Relaxed point defects in NdAsO4 (P21/c)

Each is one defect in a periodic cell, named by the atoms that it adds and removes. Nearby atoms may have rearranged, and its site needn't be the most stable one. Unless it was free, the lattice is the bulk crystal's, which may come from another functional.

One interstitial As atom (As13Nd12O48, charge +5), relaxed in r2SCAN:
73
Lattice="-6.6911 7.1266 0.0119 -1.789 -7.1266 -6.6937 -4.9021 -7.1266 6.7056" pbc="T T T"
O -6.027 -2.454 -6.485
O -7.553 -0.784 -5.877
As -7.263 -2.398 -5.165
O -4.249 -7.175 -5.065
Nd -3.815 -2.673 -4.878
Nd -2.109 -6.009 -4.728
As -5.335 -5.954 -4.631
O -4.263 -4.794 -3.982
O -6.234 -2.367 -3.881
O -6.511 -6.311 -3.479
O -6.601 0.918 -3.504
O -8.65 -0.866 -3.332
O -4.041 -9.566 -2.673
O -8.861 -5.143 -2.609
O -2.157 -5.104 -2.504
O -4.128 -2.497 -2.443
As -9.823 -1.116 -2.108
As -3.256 -1.129 -1.965
Nd -6.516 -8.17 -1.871
O -4.332 -7.076 -1.909
Nd -6.597 -1.11 -1.768
O -4.413 0.078 -1.725
O -6.592 3.644 -1.654
O -6.658 -10.631 -1.643
Nd -11.084 -4.485 -1.6
O -6.638 -3.55 -1.539
Nd -4.354 -4.706 -1.36
Nd -4.302 2.513 -1.413
As -7.802 -4.751 -1.331
As -7.751 2.441 -1.28
O -9.235 -8.06 -0.862
O -2.113 -1.409 -0.754
O -8.829 -1.304 -0.754
O -6.785 1.17 -0.688
O -6.901 -6.03 -0.642
O -8.998 -4.268 -0.227
O -8.888 -11.262 -0.084
O -2.194 -4.31 -0.083
As -10.72 -7.705 0.059
O -11.141 -2.82 0.095
O -4.491 -2.904 0.231
O -10.978 -5.908 0.503
O -6.706 -8.386 0.696
O -6.583 -1.171 0.739
O -4.43 -6.036 0.775
O -4.56 1.802 0.851
As -5.57 -9.52 1.27
Nd -8.973 -2.523 1.318
As -5.635 -2.435 1.395
O -6.789 3.735 1.425
Nd -2.46 -2.506 1.476
O -9.64 -7.551 1.585
O -6.773 -3.648 1.714
O -6.538 -10.819 1.764
Nd -6.741 1.142 1.831
Nd -6.716 -6.036 1.903
As -10.276 -5.994 2.122
As -3.519 -6.074 2.182
O -8.959 -0.178 2.398
O -9.076 -4.934 2.529
O -11.207 -1.847 2.481
O -4.555 -2.027 2.622
O -9.301 2.413 2.605
O -4.738 -6.247 3.346
O -7.172 -7.982 3.353
O -6.72 -0.776 3.412
O -8.879 -2.517 3.905
O -7.081 -5.21 4.247
As -8.187 -1.019 4.157
Nd -5.06 -8.239 4.673
O -9.522 -0.124 5.067
As -5.988 -4.714 5.447
O -5.107 -6.004 6.118

One interstitial As atom (As13Nd12O48, charge +3), loosely relaxed in r2SCAN:
73
Lattice="-6.6911 7.1266 0.0119 -1.789 -7.1266 -6.6937 -4.9021 -7.1266 6.7056" pbc="T T T"
O -7.826 -0.965 -6.043
As -7.323 -2.518 -5.248
O -4.224 -7.18 -4.974
Nd -2.104 -5.98 -4.749
As -5.375 -5.985 -4.616
O -4.375 -4.719 -4.049
O -6.26 -2.116 -4.021
O -6.505 -6.336 -3.409
O -6.56 0.783 -3.423
O -8.699 -0.815 -3.334
O -4.126 -9.518 -2.661
O -8.903 -5.095 -2.577
O -4.044 -2.469 -2.579
O -2.194 -5.111 -2.537
As -9.833 -1.113 -2.101
As -3.147 -1.155 -1.989
Nd -6.485 -8.193 -1.845
O -4.296 -7.054 -1.769
Nd -6.57 -1.104 -1.793
O -4.324 0.026 -1.684
O -6.673 -10.644 -1.648
Nd -11.095 -4.496 -1.577
O -6.681 -3.551 -1.609
O -6.644 3.598 -1.632
Nd -4.407 -4.641 -1.439
Nd -4.364 2.444 -1.363
As -7.843 -4.742 -1.297
As -7.813 2.415 -1.283
O -8.792 -1.453 -0.822
O -8.779 -8.667 -0.744
O -6.951 -6.043 -0.664
O -2.049 -1.475 -0.737
O -6.866 1.139 -0.674
O -9.014 -4.308 -0.14
O -2.269 -4.31 -0.108
O -8.855 -11.497 -0.021
O -11.177 -2.796 0.089
O -4.54 -2.786 0.134
O -4.415 4.206 0.229
As -10.912 -7.545 0.308
O -6.608 -8.298 0.745
O -11.198 -5.771 0.782
O -4.62 -5.671 0.769
O -6.63 -1.148 0.757
O -4.655 1.523 0.83
As -5.578 -9.523 1.306
Nd -9.002 -2.424 1.373
As -5.67 -2.421 1.353
Nd -2.486 -2.491 1.467
Nd -8.857 -9.674 1.595
O -6.871 3.648 1.635
O -6.653 -10.76 1.734
O -6.813 -3.623 1.694
O -9.05 -0.02 1.791
O -9.024 -7.018 1.931
Nd -6.751 -6.047 1.918
Nd -6.846 1.101 1.879
As -3.547 -5.971 2.033
As -10.206 -5.861 2.294
O -11.179 -1.945 2.516
O -4.598 -2.037 2.597
O -9.348 2.479 2.63
O -9.466 -4.461 2.755
O -4.65 -6.34 3.273
O -6.934 -7.943 3.468
O -6.873 -0.762 3.454
O -9.031 -2.435 4.08
O -7.1 -5.136 4.192
As -7.951 -1.284 4.598
Nd -11.584 -1.14 4.698
O -9.176 -0.044 5.196
As -5.986 -4.751 5.41
O -5.005 -6.021 5.992

One interstitial As atom (As13Nd12O48, charge +4, atomic moments summing to 0.9 μB), loosely relaxed in r2SCAN:
73
Lattice="-6.6911 7.1266 0.0119 -1.789 -7.1266 -6.6937 -4.9021 -7.1266 6.7056" pbc="T T T"
O -6.115 -2.597 -6.52
O -7.971 -0.96 -5.997
As -7.329 -2.375 -5.236
O -4.201 -7.192 -5.02
Nd -3.861 -2.629 -4.917
Nd -2.041 -6.046 -4.756
As -5.307 -5.972 -4.638
O -4.274 -4.768 -4.015
O -6.222 -2.099 -4.018
O -6.483 -6.315 -3.474
O -6.555 0.815 -3.471
O -8.655 -0.848 -3.281
O -4.034 -9.572 -2.647
O -8.902 -5.258 -2.569
O -2.165 -5.125 -2.508
O -4.134 -2.494 -2.472
As -9.82 -1.122 -2.07
As -3.237 -1.146 -1.969
Nd -6.509 -8.179 -1.874
O -4.335 -7.089 -1.857
Nd -6.59 -1.109 -1.802
O -6.663 -10.613 -1.662
O -6.683 -3.567 -1.684
O -4.381 0.074 -1.737
Nd -11.1 -4.488 -1.554
O -6.616 3.623 -1.63
Nd -4.373 -4.711 -1.377
Nd -4.312 2.534 -1.419
As -7.811 -4.775 -1.349
As -7.766 2.41 -1.276
O -9.154 -8.121 -0.904
O -6.851 -6.012 -0.661
O -2.124 -1.448 -0.737
O -8.821 -1.33 -0.723
O -6.794 1.143 -0.689
O -8.977 -4.308 -0.2
O -8.892 -11.244 -0.108
O -2.194 -4.345 -0.064
As -10.629 -7.674 0.041
O -11.154 -2.8 0.109
O -4.478 -2.94 0.22
O -6.697 -8.385 0.709
O -11.116 -5.801 0.651
O -6.539 -1.18 0.712
O -4.46 -6.013 0.782
O -4.536 1.679 0.806
As -5.578 -9.53 1.305
Nd -8.993 -2.531 1.346
As -5.614 -2.451 1.38
Nd -2.419 -2.524 1.486
O -9.248 -7.269 1.602
O -6.743 3.612 1.613
O -6.767 -3.653 1.7
O -6.582 -10.815 1.763
Nd -6.708 1.113 1.808
Nd -6.765 -6.066 1.898
As -3.542 -6.06 2.187
As -10.245 -5.953 2.161
O -8.952 -0.145 2.355
O -11.205 -1.889 2.517
O -9.217 -4.738 2.635
O -4.529 -2.025 2.602
O -9.38 2.446 2.654
O -4.764 -6.303 3.334
O -7.097 -7.999 3.4
O -6.709 -0.83 3.352
O -8.932 -2.44 3.925
As -8.165 -0.975 4.149
O -7.093 -5.173 4.212
Nd -5.013 -8.234 4.752
O -9.427 0.005 5.029
As -6.003 -4.692 5.417
O -5.102 -5.973 6.077

One interstitial As atom (As13Nd12O48, charge +2, atomic moments summing to 0.8 μB), loosely relaxed in r2SCAN:
73
Lattice="-6.6911 7.1266 0.0119 -1.789 -7.1266 -6.6937 -4.9021 -7.1266 6.7056" pbc="T T T"
O -7.934 -1 -5.954
As -7.344 -2.506 -5.199
O -4.183 -7.19 -4.967
Nd -2.068 -5.995 -4.71
As -5.328 -5.979 -4.647
O -4.333 -4.702 -4.107
O -6.237 -2.093 -4.013
O -6.458 -6.319 -3.43
O -6.54 0.795 -3.366
O -8.662 -0.811 -3.263
O -4.039 -9.57 -2.645
O -4.074 -2.461 -2.574
O -8.898 -5.307 -2.522
O -2.209 -5.113 -2.51
As -9.816 -1.131 -2.054
As -3.168 -1.145 -2.002
Nd -6.539 -8.213 -1.875
O -4.309 -7.088 -1.778
Nd -6.553 -1.11 -1.793
O -6.721 -3.568 -1.703
O -4.318 0.063 -1.71
O -6.649 -10.666 -1.65
O -6.666 3.587 -1.617
Nd -11.086 -4.521 -1.547
Nd -4.427 -4.662 -1.432
Nd -4.349 2.549 -1.408
As -7.829 -4.782 -1.302
As -7.82 2.392 -1.257
O -8.876 -8.36 -0.855
O -8.789 -1.438 -0.754
O -6.836 -6.001 -0.657
O -2.08 -1.491 -0.747
O -6.88 1.117 -0.646
O -8.943 -11.268 -0.145
O -8.99 -4.318 -0.147
O -2.265 -4.333 -0.079
O -11.174 -2.819 0.112
O -4.514 -2.876 0.161
O -4.473 4.23 0.243
As -10.972 -7.532 0.253
O -6.642 -8.325 0.713
O -6.505 -1.153 0.675
O -4.569 -5.758 0.768
O -4.602 1.497 0.786
O -11.224 -5.726 0.855
As -5.603 -9.539 1.3
Nd -8.998 -2.452 1.433
As -5.618 -2.428 1.383
Nd -8.891 -9.59 1.543
Nd -2.428 -2.513 1.461
O -6.702 -10.756 1.722
O -6.781 -3.628 1.673
O -6.834 3.585 1.74
O -9.009 -7 1.928
Nd -6.726 -6.054 1.912
O -9.01 -0.043 1.853
Nd -6.763 1.012 1.864
As -3.523 -5.994 2.065
As -10.21 -5.871 2.308
O -11.219 -1.946 2.518
O -4.468 -2.082 2.579
O -9.356 2.472 2.661
O -9.471 -4.461 2.767
O -6.652 -1.098 3.227
O -4.663 -6.345 3.282
O -6.95 -7.949 3.454
O -9.012 -2.338 4.074
O -7.098 -5.126 4.159
As -7.962 -1.012 4.356
Nd -11.599 -1.152 4.724
O -9.577 0.089 5.339
As -6.032 -4.712 5.407
O -5.212 -6.014 6.112

O in place of one Nd atom (As12Nd11O49, charge +1, atomic moments summing to 1.7 μB), loosely relaxed in r2SCAN:
72
Lattice="-6.6911 7.1266 0.0119 -1.789 -7.1266 -6.6937 -4.9021 -7.1266 6.7056" pbc="T T T"
As -7.405 -2.457 -5.378
Nd -4.142 -2.589 -5.153
O -4.328 -7.267 -4.992
As -5.393 -6.032 -4.671
O -6.472 -1.873 -4.093
O -4.654 -4.662 -3.991
O -2.042 -6.081 -3.85
O -6.576 -6.409 -3.471
O -8.613 -0.123 -3.462
O -6.159 0.935 -3.146
O -10.423 -2.574 -2.657
O -2.267 -5.107 -2.621
O -4.109 -2.486 -2.627
O -8.934 -5.26 -2.491
As -3.092 -1.242 -2.059
Nd -6.755 -8.139 -1.9
Nd -6.4 -1.093 -1.817
O -6.71 -3.496 -1.748
O -6.608 3.487 -1.695
O -6.629 -10.602 -1.595
O -4.431 -7.231 -1.646
O -4.19 -0.051 -1.594
Nd -11.12 -4.76 -1.471
Nd -4.557 -4.681 -1.463
As -10.217 -1.495 -1.393
Nd -4.355 2.364 -1.441
As -7.869 -4.659 -1.329
As -7.766 2.339 -1.311
O -2.001 -1.638 -0.852
O -8.672 -1.351 -0.794
O -8.793 -8.662 -0.7
O -6.897 -5.895 -0.683
O -6.964 1.023 -0.649
O -2.324 -4.334 -0.291
O -8.983 -4.117 -0.176
O -8.921 -11.53 -0.069
O -11.058 -2.502 -0.118
O -4.453 -2.789 0.086
O -4.398 4.192 0.228
O -6.32 -8.003 0.625
O -6.631 5.785 0.575
O -4.638 -5.578 0.771
O -6.509 -1.169 0.79
O -4.693 1.446 0.766
O -11.181 -5.411 0.856
As -5.562 -9.368 1.244
O -6.711 -10.546 1.426
As -5.507 -2.429 1.361
Nd -2.236 -2.433 1.424
Nd -8.781 -2.449 1.6
O -6.665 -3.622 1.701
O -9.104 -0.037 1.656
O -6.736 3.45 1.732
O -9.125 -7.218 1.754
Nd -6.871 -6.026 1.909
Nd -6.846 1.051 1.936
As -3.564 -5.976 2.001
As -10.205 -5.955 2.124
O -11.092 -2.106 2.46
O -9.096 -4.709 2.557
O -4.458 -2.098 2.633
O -9.324 2.43 2.623
O -4.693 -6.435 3.195
O -6.902 -7.986 3.399
O -7.057 -0.924 3.449
O -7.018 -5.121 4.176
O -9.066 -2.517 4.186
Nd -11.455 -1.181 4.802
As -8.109 -1.234 4.757
O -9.252 -0.032 5.066
As -5.966 -4.7 5.445
O -4.899 -6.008 5.756

O in place of one Nd atom (As12Nd11O49, charge -1), loosely relaxed in r2SCAN:
72
Lattice="-6.6911 7.1266 0.0119 -1.789 -7.1266 -6.6937 -4.9021 -7.1266 6.7056" pbc="T T T"
As -7.418 -2.448 -5.388
Nd -4.161 -2.58 -5.182
O -4.385 -7.3 -4.991
As -5.409 -6.025 -4.683
O -6.433 -1.936 -4.108
O -4.671 -4.655 -3.996
O -2.141 -6.214 -3.686
O -6.574 -6.433 -3.484
O -8.594 -0.395 -3.104
O -6.147 0.955 -3.078
O -10.523 -2.456 -2.737
O -2.296 -5.283 -2.592
O -4.09 -2.44 -2.641
O -8.954 -5.164 -2.524
As -3.074 -1.196 -2.06
As -9.852 -1.128 -1.972
Nd -6.624 -8.193 -1.86
Nd -6.376 -1.073 -1.813
O -4.351 -7.115 -1.69
O -6.71 -3.493 -1.727
O -6.592 3.494 -1.704
O -4.168 -0.018 -1.559
O -6.638 -10.591 -1.535
Nd -4.554 -4.636 -1.487
Nd -4.303 2.412 -1.5
Nd -11.153 -4.718 -1.309
As -7.855 -4.686 -1.345
As -7.732 2.326 -1.345
O -1.993 -1.619 -0.856
O -8.68 -1.498 -0.839
O -8.767 -8.634 -0.698
O -6.856 -5.929 -0.749
O -7.006 1.01 -0.61
O -2.323 -4.281 -0.395
O -8.927 -11.527 -0.094
O -8.946 -4.264 -0.132
O -11.123 -2.76 0.117
O -4.496 -2.746 0.062
O -4.439 4.244 0.166
O -6.667 5.801 0.622
O -6.306 -8.055 0.655
O -4.626 -5.527 0.724
O -6.506 -1.118 0.775
O -4.699 1.494 0.759
O -11.214 -5.638 0.865
As -5.577 -9.448 1.314
As -5.571 -2.422 1.344
Nd -2.263 -2.465 1.371
Nd -9 -2.498 1.488
O -6.752 -3.605 1.604
O -9.115 -0.054 1.622
O -6.817 -10.501 1.689
O -6.74 3.443 1.701
O -9.096 -7.238 1.867
Nd -6.866 -6.019 1.896
Nd -6.863 1.053 1.944
As -3.565 -5.97 1.959
As -10.225 -5.975 2.148
O -9.281 2.424 2.542
O -9.144 -4.704 2.577
O -4.507 -2.178 2.622
O -11.157 -2.066 2.586
O -4.7 -6.408 3.128
O -6.865 -7.89 3.446
O -6.945 -0.845 3.497
O -7.014 -5.042 4.136
O -8.99 -2.489 4.135
As -8.056 -1.203 4.729
Nd -11.432 -1.082 4.821
O -9.208 -0.006 5.029
As -5.956 -4.737 5.432
O -4.895 -5.995 5.769

O in place of one Nd atom (As12Nd11O49, charge -3), loosely relaxed in r2SCAN:
72
Lattice="-6.6911 7.1266 0.0119 -1.789 -7.1266 -6.6937 -4.9021 -7.1266 6.7056" pbc="T T T"
As -7.363 -2.409 -5.331
As -5.437 -5.986 -4.719
O -8.296 -3.573 -4.533
O -6.277 -1.689 -4.249
O -8.568 0.394 -4.154
O -4.694 -4.613 -4.058
O -6.58 -6.378 -3.488
O -8.546 -0.614 -3.143
O -5.925 0.947 -3.127
O -4.22 -2.381 -2.68
O -4.001 -9.509 -2.623
O -9.006 -5.271 -2.527
O -2.42 -4.828 -2.133
As -3.131 -1.26 -2.005
As -9.842 -1.038 -2
Nd -6.602 -8.195 -1.908
Nd -6.47 -1.009 -1.908
O -6.782 -3.474 -1.834
O -4.398 -7.058 -1.7
Nd -4.618 -4.633 -1.566
O -6.586 3.517 -1.639
O -6.685 -10.602 -1.532
Nd -4.42 2.372 -1.532
As -7.897 -4.679 -1.407
O -4.133 -0.052 -1.407
Nd -11.184 -4.711 -1.339
As -7.786 2.428 -1.135
O -2.059 -1.894 -0.88
O -8.771 -8.62 -0.77
O -6.892 -5.896 -0.757
O -8.753 -1.418 -0.769
O -6.89 1.028 -0.756
O -8.991 -4.176 -0.234
O -8.97 -11.546 -0.119
O -4.417 -2.826 0.078
O -11.146 -2.831 0.17
O -4.439 4.211 0.186
O -8.389 2.699 0.432
O -6.739 5.603 0.545
O -6.305 -8.07 0.645
O -4.563 -5.505 0.706
O -6.445 -1.1 0.706
O -4.751 1.543 0.747
O -11.179 -5.745 0.772
As -5.593 -9.463 1.332
As -5.542 -2.417 1.284
Nd -8.997 -2.472 1.446
Nd -9.052 -9.671 1.47
O -6.745 -3.588 1.531
Nd -2.194 -2.439 1.541
O -2.696 -0.166 1.61
O -6.843 -10.498 1.703
O -8.969 -7.201 1.732
O -9.099 0.015 1.705
Nd -6.888 1.138 1.846
Nd -6.847 -6.01 1.871
As -10.157 -5.998 2.046
As -3.591 -5.935 2.013
O -9.102 -4.682 2.417
O -4.544 -2.152 2.611
O -11.161 -2.075 2.593
O -9.499 2.48 2.803
O -4.785 -6.493 3.072
O -6.966 -0.848 3.415
O -6.908 -7.883 3.531
O -7.054 -5.021 4.096
O -8.97 -2.533 4.099
As -8.068 -1.208 4.655
Nd -11.484 -1.158 4.832
O -9.26 -0.049 4.964
As -6.006 -4.754 5.407
O -4.959 -6.027 5.734

O in place of one Nd atom (As12Nd11O49, charge -5), loosely relaxed in r2SCAN:
72
Lattice="-6.6911 7.1266 0.0119 -1.789 -7.1266 -6.6937 -4.9021 -7.1266 6.7056" pbc="T T T"
As -7.376 -2.31 -5.296
As -5.048 -5.957 -5.028
O -4.467 -7.5 -4.67
O -8.256 -3.549 -4.553
O -4.439 -4.551 -4.247
O -6.24 -1.636 -4.231
O -6.298 -6.171 -3.535
O -8.641 -0.808 -3.149
O -6.108 0.982 -3.144
O -4.186 -2.459 -2.676
O -4.046 -9.604 -2.507
O -8.963 -5.267 -2.537
O -2.37 -4.897 -2.099
Nd -6.494 -8.21 -1.989
As -3.147 -1.308 -1.97
As -9.784 -1.155 -1.974
Nd -6.531 -1.019 -1.908
Nd -4.677 -4.773 -1.813
O -6.798 -3.473 -1.808
O -4.305 -7.152 -1.622
O -4.229 -0.093 -1.539
Nd -4.292 2.442 -1.505
O -6.582 3.516 -1.53
O -6.686 -10.642 -1.368
As -7.881 -4.714 -1.375
Nd -11.265 -4.694 -1.335
As -7.763 2.385 -1.066
O -6.808 -5.902 -0.774
O -2.092 -1.885 -0.791
O -8.71 -8.186 -0.745
O -8.759 -1.463 -0.662
O -6.876 0.977 -0.705
O -9.067 -10.772 -0.486
O -8.952 -4.263 -0.161
O -4.428 -2.954 0.034
O -2.1 1.152 0.147
O -4.519 4.404 0.145
O -11.107 -2.871 0.275
O -8.349 2.632 0.51
O -6.32 -8.116 0.72
O -4.52 -5.561 0.692
O -6.366 -1.15 0.692
O -4.638 1.537 0.689
O -6.775 5.772 0.692
O -11.147 -5.81 0.792
As -5.517 -2.513 1.246
Nd -8.99 -9.511 1.413
As -5.583 -9.502 1.405
O -6.761 -3.634 1.545
Nd -8.991 -2.469 1.503
Nd -2.164 -2.517 1.639
O -6.839 -10.541 1.757
O -8.99 0.014 1.763
O -8.931 -7.125 1.885
Nd -6.629 1.114 1.879
Nd -6.775 -6.026 1.985
As -3.539 -5.978 2
As -10.172 -5.958 2.118
O -9.168 -4.624 2.548
O -4.555 -2.279 2.604
O -11.162 -2.139 2.687
O -2.871 -4.655 2.827
O -4.739 -6.613 3.02
O -6.838 -0.818 3.39
O -6.886 -7.975 3.576
O -8.838 -2.452 4.083
O -6.994 -5.174 4.216
As -7.981 -1.086 4.635
Nd -11.483 -1.103 4.907
O -9.249 0.006 4.864
O -4.793 -5.976 5.648
As -6.105 -4.826 5.679

O in place of one Nd atom (As12Nd11O49, charge +2, atomic moments summing to 0.8 μB), loosely relaxed in r2SCAN:
72
Lattice="-6.6911 7.1266 0.0119 -1.789 -7.1266 -6.6937 -4.9021 -7.1266 6.7056" pbc="T T T"
As -7.374 -2.476 -5.374
O -4.353 -7.266 -5.004
As -5.402 -6.028 -4.646
O -6.46 -1.894 -4.078
O -4.662 -4.654 -3.979
O -2.051 -6.049 -3.877
O -6.582 -6.412 -3.459
O -8.639 -0.093 -3.514
O -6.198 0.903 -3.19
O -10.425 -2.564 -2.684
O -2.269 -5.068 -2.588
O -4.122 -2.467 -2.607
O -8.942 -5.24 -2.522
As -3.091 -1.23 -2.04
Nd -6.755 -8.159 -1.883
Nd -6.394 -1.097 -1.78
O -4.429 -7.224 -1.657
O -6.748 -3.502 -1.68
O -6.601 3.51 -1.678
O -6.645 -10.611 -1.599
Nd -11.187 -4.734 -1.597
O -4.196 -0.03 -1.591
Nd -4.552 -4.679 -1.461
As -10.219 -1.49 -1.413
Nd -4.333 2.392 -1.435
As -7.904 -4.689 -1.313
As -7.759 2.361 -1.299
O -1.999 -1.628 -0.83
O -8.673 -1.384 -0.812
O -8.805 -8.678 -0.709
O -6.94 -5.925 -0.67
O -6.943 1.032 -0.67
O -2.305 -4.337 -0.249
O -9.058 -4.166 -0.162
O -11.087 -2.517 -0.148
O -8.907 -11.541 -0.04
O -4.471 -2.784 0.09
O -4.369 4.186 0.239
O -6.373 -8.036 0.644
O -6.601 5.791 0.587
O -4.652 -5.593 0.743
O -11.038 -5.334 0.837
O -6.521 -1.168 0.798
O -4.688 1.473 0.78
As -5.563 -9.384 1.234
O -6.668 -10.6 1.426
Nd -2.266 -2.453 1.424
As -5.531 -2.441 1.367
Nd -8.973 -9.718 1.555
Nd -8.789 -2.44 1.616
O -9.098 -0.037 1.627
O -9.083 -7.223 1.734
O -6.691 -3.634 1.684
O -6.743 3.461 1.695
Nd -6.834 -6.034 1.934
Nd -6.86 1.038 1.921
As -3.564 -5.984 1.962
As -10.125 -5.979 2.176
O -11.092 -2.09 2.446
O -9.068 -4.714 2.597
O -4.474 -2.109 2.63
O -9.332 2.433 2.585
O -4.655 -6.419 3.191
O -6.901 -7.989 3.412
O -7.07 -0.922 3.439
O -7.021 -5.111 4.199
O -9.095 -2.493 4.184
Nd -11.444 -1.161 4.769
As -8.118 -1.224 4.754
O -9.242 -0.009 5.084
As -5.956 -4.729 5.468
O -4.878 -6.018 5.78

O in place of one Nd atom (As12Nd11O49, charge -2, atomic moments summing to 0.9 μB), loosely relaxed in r2SCAN:
72
Lattice="-6.6911 7.1266 0.0119 -1.789 -7.1266 -6.6937 -4.9021 -7.1266 6.7056" pbc="T T T"
As -7.38 -2.408 -5.335
As -5.432 -6.005 -4.724
O -8.353 -3.588 -4.61
O -6.321 -1.72 -4.205
O -2.186 -6.572 -3.974
O -4.671 -4.646 -4.044
O -6.574 -6.408 -3.5
O -6 0.937 -3.154
O -8.596 -0.471 -3.094
O -10.542 -2.459 -2.661
O -4.2 -2.395 -2.666
O -8.99 -5.275 -2.527
O -2.364 -4.848 -2.218
As -3.098 -1.268 -2.014
Nd -6.672 -8.18 -1.893
As -9.874 -1.113 -1.919
Nd -6.367 -1.023 -1.87
O -6.757 -3.473 -1.842
O -4.399 -7.112 -1.716
Nd -4.589 -4.641 -1.555
O -6.579 3.533 -1.587
O -6.679 -10.586 -1.546
Nd -4.407 2.377 -1.52
As -7.884 -4.669 -1.412
O -4.12 -0.057 -1.442
Nd -11.182 -4.717 -1.349
As -7.775 2.413 -1.151
O -2.037 -1.9 -0.879
O -8.798 -8.609 -0.759
O -6.871 -5.883 -0.763
O -8.688 -1.393 -0.78
O -6.862 1.026 -0.762
O -8.971 -4.161 -0.232
O -8.967 -11.529 -0.122
O -11.123 -2.752 0.1
O -4.431 -2.824 0.078
O -4.451 4.252 0.178
O -8.475 2.641 0.384
O -6.308 -8.051 0.636
O -6.728 5.727 0.638
O -4.566 -5.522 0.699
O -6.431 -1.1 0.721
O -4.737 1.556 0.748
O -11.171 -5.726 0.777
As -5.582 -9.451 1.29
As -5.535 -2.418 1.31
Nd -9.051 -9.69 1.479
Nd -8.989 -2.484 1.479
Nd -2.224 -2.482 1.5
O -6.825 -10.508 1.624
O -6.736 -3.587 1.559
O -2.683 -0.177 1.569
O -9.101 -0.01 1.692
O -8.983 -7.224 1.757
Nd -6.886 1.126 1.84
Nd -6.847 -6.014 1.886
As -3.589 -5.957 2.004
As -10.153 -6.002 2.05
O -9.101 -4.696 2.446
O -4.516 -2.155 2.623
O -11.168 -2.109 2.576
O -9.487 2.46 2.785
O -4.778 -6.511 3.068
O -6.985 -0.862 3.415
O -6.89 -7.904 3.513
O -7.05 -5.023 4.1
O -9.005 -2.52 4.108
As -8.09 -1.203 4.661
Nd -11.471 -1.15 4.822
O -9.266 -0.032 4.965
As -5.999 -4.738 5.404
O -4.947 -6.01 5.729

O in place of one Nd atom (As12Nd11O49, charge -4, atomic moments summing to 0.9 μB), loosely relaxed in r2SCAN:
72
Lattice="-6.6911 7.1266 0.0119 -1.789 -7.1266 -6.6937 -4.9021 -7.1266 6.7056" pbc="T T T"
O -6.206 -2.904 -6.419
As -7.343 -2.388 -5.266
O -4.413 -7.365 -4.901
As -5.329 -5.979 -4.792
O -8.281 -3.576 -4.508
O -6.247 -1.652 -4.201
O -4.602 -4.583 -4.147
O -6.448 -6.336 -3.483
O -8.659 -0.814 -3.172
O -6.092 0.986 -3.117
O -4.142 -2.468 -2.656
O -4.062 -9.583 -2.514
O -8.949 -5.298 -2.498
O -2.336 -4.825 -2.147
As -3.121 -1.289 -1.974
As -9.789 -1.143 -1.98
Nd -6.51 -8.238 -1.928
Nd -6.554 -1.014 -1.901
O -6.758 -3.493 -1.809
O -4.31 -7.116 -1.68
Nd -4.589 -4.704 -1.629
O -6.588 -10.649 -1.524
O -4.217 -0.093 -1.53
Nd -4.249 2.393 -1.472
O -6.522 3.502 -1.51
As -7.848 -4.72 -1.363
Nd -11.183 -4.715 -1.325
As -7.745 2.407 -1.085
O -2.047 -1.821 -0.79
O -8.734 -8.245 -0.716
O -6.791 -5.912 -0.747
O -8.775 -1.464 -0.665
O -6.949 0.958 -0.693
O -8.914 -10.711 -0.546
O -8.917 -4.258 -0.151
O -2.3 1.507 -0.078
O -4.394 -2.902 0.063
O -11.096 -2.895 0.265
O -8.376 2.686 0.474
O -6.686 5.7 0.643
O -6.305 -8.142 0.696
O -4.507 -5.547 0.695
O -6.396 -1.143 0.7
O -4.753 1.483 0.748
O -11.137 -5.813 0.803
As -5.505 -2.47 1.268
As -5.576 -9.529 1.389
Nd -8.993 -9.541 1.493
O -6.718 -3.627 1.538
Nd -8.974 -2.488 1.511
Nd -2.135 -2.465 1.636
O -6.837 -10.567 1.727
O -9.036 -0.01 1.745
O -8.945 -7.16 1.9
Nd -6.792 -6.038 1.917
Nd -6.805 1.101 1.877
As -3.55 -5.972 2.016
As -10.17 -5.972 2.134
O -9.143 -4.649 2.541
O -4.51 -2.197 2.596
O -11.165 -2.146 2.671
O -9.489 2.451 2.822
O -4.754 -6.583 3.03
O -6.898 -0.879 3.395
O -6.879 -7.954 3.557
O -6.947 -5.077 4.076
O -8.921 -2.466 4.161
As -8.011 -1.117 4.664
Nd -11.452 -1.143 4.866
O -9.252 0.008 4.884
As -5.999 -4.78 5.478
O -4.8 -5.991 5.673
